Relaxed structures from a DFT study of an adlayer of atomic Co on Co(0001)

They can include metastable forms and reference structures, such as a clean host or a free molecule. Learned potentials proposed many of the starting structures, and made any amorphous part.

A slab (Co80, net moment 130.1 μB), relaxed in rev-vdW-DF2 with the first 32 atoms held:
80
Lattice="9.913 0 0 -4.9565 8.5849 0 0 0 22.5" pbc="T T F"
Co 0 1.431 6
Co 2.478 1.431 6
Co 4.957 1.431 6
Co 7.435 1.431 6
Co -1.239 3.577 6
Co 1.239 3.577 6
Co 3.717 3.577 6
Co 6.196 3.577 6
Co -2.478 5.723 6
Co 0 5.723 6
Co 2.478 5.723 6
Co 4.957 5.723 6
Co -3.717 7.87 6
Co -1.239 7.87 6
Co 1.239 7.87 6
Co 3.717 7.87 6
Co 1.239 0.715 8.001
Co 3.717 0.715 8.001
Co 6.196 0.715 8.001
Co 8.674 0.715 8.001
Co 0 2.862 8.001
Co 2.478 2.862 8.001
Co 4.957 2.862 8.001
Co 7.435 2.862 8.001
Co -1.239 5.008 8.001
Co 1.239 5.008 8.001
Co 3.717 5.008 8.001
Co 6.196 5.008 8.001
Co -2.478 7.154 8.001
Co 0 7.154 8.001
Co 2.478 7.154 8.001
Co 4.957 7.154 8.001
Co -0.006 1.434 10.007
Co 2.473 1.434 10.006
Co 4.951 1.434 10.007
Co 7.429 1.434 10.007
Co -1.245 3.58 10.007
Co 1.233 3.58 10.007
Co 3.712 3.58 10.006
Co 6.19 3.58 10.007
Co -2.484 5.727 10.006
Co -0.006 5.727 10.007
Co 2.472 5.727 10.006
Co 4.951 5.727 10.007
Co -3.723 7.873 10.007
Co -1.245 7.873 10.007
Co 1.233 7.873 10.006
Co 3.712 7.873 10.007
Co 1.239 0.716 12.036
Co 3.717 0.716 12.037
Co 6.195 0.716 12.036
Co 8.674 0.716 12.037
Co 0 2.862 12.037
Co 2.478 2.862 12.036
Co 4.956 2.862 12.037
Co 7.435 2.862 12.036
Co -1.239 5.008 12.036
Co 1.239 5.008 12.036
Co 3.717 5.008 12.036
Co 6.196 5.008 12.036
Co -2.478 7.154 12.037
Co 0 7.154 12.036
Co 2.478 7.154 12.036
Co 4.956 7.154 12.037
Co 2.475 0.002 14.002
Co 4.955 0.001 14.003
Co 7.432 0.001 14.003
Co 9.911 0.002 14.003
Co 1.238 2.147 14.002
Co 3.714 2.148 14.003
Co 6.194 2.147 14.002
Co 8.671 2.147 14.003
Co -0.003 4.295 14.002
Co 2.476 4.294 14.003
Co 4.954 4.295 14.002
Co 7.433 4.295 14.003
Co -1.241 6.439 14.002
Co 1.237 6.44 14.003
Co 3.715 6.44 14.002
Co 6.194 6.44 14.003

A slab (Co80, net moment 129 μB), relaxed in rev-vdW-DF2 with the first 32 atoms held:
80
Lattice="9.913 0 0 -4.9565 8.5849 0 0 0 22.5" pbc="T T F"
Co 0 1.431 6
Co 2.478 1.431 6
Co 4.957 1.431 6
Co 7.435 1.431 6
Co -1.239 3.577 6
Co 1.239 3.577 6
Co 3.717 3.577 6
Co 6.196 3.577 6
Co -2.478 5.723 6
Co 0 5.723 6
Co 2.478 5.723 6
Co 4.957 5.723 6
Co -3.717 7.87 6
Co -1.239 7.87 6
Co 1.239 7.87 6
Co 3.717 7.87 6
Co 1.239 0.715 8.001
Co 3.717 0.715 8.001
Co 6.196 0.715 8.001
Co 8.674 0.715 8.001
Co 0 2.862 8.001
Co 2.478 2.862 8.001
Co 4.957 2.862 8.001
Co 7.435 2.862 8.001
Co -1.239 5.008 8.001
Co 1.239 5.008 8.001
Co 3.717 5.008 8.001
Co 6.196 5.008 8.001
Co -2.478 7.154 8.001
Co 0 7.154 8.001
Co 2.478 7.154 8.001
Co 4.957 7.154 8.001
Co -0.011 1.436 10.007
Co 2.468 1.436 10.007
Co 4.946 1.436 10.007
Co 7.424 1.436 10.007
Co -1.25 3.582 10.007
Co 1.228 3.582 10.007
Co 3.707 3.582 10.007
Co 6.185 3.582 10.007
Co -2.489 5.728 10.007
Co -0.011 5.729 10.007
Co 2.468 5.729 10.007
Co 4.946 5.729 10.007
Co -3.728 7.875 10.007
Co -1.25 7.875 10.007
Co 1.228 7.875 10.007
Co 3.707 7.875 10.007
Co 1.24 0.714 12.023
Co 3.718 0.714 12.023
Co 6.197 0.714 12.023
Co 8.675 0.714 12.023
Co 0.001 2.86 12.023
Co 2.479 2.86 12.023
Co 4.957 2.86 12.023
Co 7.435 2.86 12.023
Co -1.239 5.006 12.023
Co 1.24 5.007 12.023
Co 3.718 5.006 12.023
Co 6.196 5.007 12.023
Co -2.477 7.153 12.023
Co 0 7.153 12.023
Co 2.479 7.152 12.023
Co 4.957 7.153 12.023
Co 0 1.43 13.974
Co 2.479 1.43 13.974
Co 4.956 1.43 13.974
Co 7.435 1.43 13.974
Co -1.24 3.576 13.974
Co 1.238 3.577 13.974
Co 3.717 3.576 13.974
Co 6.196 3.576 13.974
Co -2.478 5.723 13.974
Co 0 5.723 13.974
Co 2.478 5.723 13.974
Co 4.956 5.723 13.974
Co -3.719 7.868 13.974
Co -1.239 7.868 13.974
Co 1.24 7.869 13.974
Co 3.717 7.869 13.974

A slab (Co81, net moment 132 μB), relaxed in rev-vdW-DF2 with the first 32 atoms held:
81
Lattice="9.913 0 0 -4.9565 8.5849 0 0 0 22.5" pbc="T T F"
Co 0 1.431 6
Co 2.478 1.431 6
Co 4.957 1.431 6
Co 7.435 1.431 6
Co -1.239 3.577 6
Co 1.239 3.577 6
Co 3.717 3.577 6
Co 6.196 3.577 6
Co -2.478 5.723 6
Co 0 5.723 6
Co 2.478 5.723 6
Co 4.957 5.723 6
Co -3.717 7.87 6
Co -1.239 7.87 6
Co 1.239 7.87 6
Co 3.717 7.87 6
Co 1.239 0.715 8.001
Co 3.717 0.715 8.001
Co 6.196 0.715 8.001
Co 8.674 0.715 8.001
Co 0 2.862 8.001
Co 2.478 2.862 8.001
Co 4.957 2.862 8.001
Co 7.435 2.862 8.001
Co -1.239 5.008 8.001
Co 1.239 5.008 8.001
Co 3.717 5.008 8.001
Co 6.196 5.008 8.001
Co -2.478 7.154 8.001
Co 0 7.154 8.001
Co 2.478 7.154 8.001
Co 4.957 7.154 8.001
Co -0.003 1.434 10.006
Co 2.471 1.434 10.005
Co 4.954 1.435 10.002
Co 7.428 1.435 10.004
Co -1.242 3.581 10.008
Co 1.234 3.58 10.007
Co 3.71 3.581 10.008
Co 6.191 3.578 10.002
Co -2.483 5.728 10.005
Co -0.005 5.726 10.007
Co 2.473 5.726 10.007
Co 4.95 5.728 10.005
Co -3.723 7.873 10.013
Co -1.245 7.871 10.005
Co 1.234 7.87 10.008
Co 3.713 7.87 10.006
Co 1.238 0.72 12.035
Co 3.734 0.724 12.003
Co 6.196 0.714 12.035
Co 8.658 0.724 12.005
Co 0.002 2.86 12.038
Co 2.475 2.858 12.038
Co 4.957 2.861 12.034
Co 7.436 2.862 12.035
Co -1.24 5.012 12.039
Co 1.239 5.008 12.034
Co 3.719 5.012 12.038
Co 6.197 4.989 12.004
Co -2.475 7.152 12.035
Co -0.004 7.152 12.039
Co 2.481 7.153 12.037
Co 4.952 7.152 12.035
Co 2.525 0.031 14.015
Co 4.96 0.001 13.999
Co 7.429 0 13.998
Co 9.867 0.026 14.018
Co 1.236 2.146 14.027
Co 6.194 2.147 13.997
Co -1.242 2.15 13.998
Co 3.717 2.151 13.996
Co -0.005 4.293 13.999
Co 2.477 4.292 13.998
Co 4.952 4.29 13.996
Co 7.435 4.289 13.999
Co -1.247 6.442 14.029
Co 1.235 6.441 13.999
Co 3.714 6.44 14.026
Co 6.191 6.383 14.016
Co -3.708 7.867 15.707
